Relaxed crystal structures

Sr2ScGaO5 (Ima2), relaxed in PBE:
{"group": "Ima2", "cell": {"a": 15.273, "b": 5.965, "c": 5.743}, "sites": [["Sr", "8c", 0.1113, 0.0219, 0.497], ["Sc", "4a", 0, 0, 0.0038], ["Ga", "4b", 0.25, 0.9275, 0.9728], ["O", "8c", 0.9884, 0.2537, 0.2519], ["O", "8c", 0.144, 0.0661, 0.0279], ["O", "4b", 0.25, 0.8473, 0.6468]]}

KGaO2 (Pna21), relaxed in PBE:
{"group": "Pna2_1", "cell": {"a": 5.639, "b": 8.097, "c": 5.607}, "sites": [["Ga", "4a", 0.0409, 0.1251, 0], ["K", "4a", 0.4727, 0.123, 0.4799], ["O", "4a", 0.3565, 0.188, 0.9401], ["O", "4a", 0.0148, 0.0666, 0.3236]]}

GaPO4 (Pc), relaxed in PBE:
{"group": "Pn", "cell": {"a": 5.07, "b": 5.152, "c": 7.065, "beta": 89.96}, "sites": [["Ga", "2a", 0, 0.8009, 0.125], ["P", "2a", 0.0017, 0.3012, 0.3748], ["O", "2a", 0.9238, 0.1352, 0.2005], ["O", "2a", 0.9339, 0.5876, 0.3293], ["O", "2a", 0.3507, 0.7794, 0.0561], ["O", "2a", 0.8008, 0.7311, 0.9132]]}
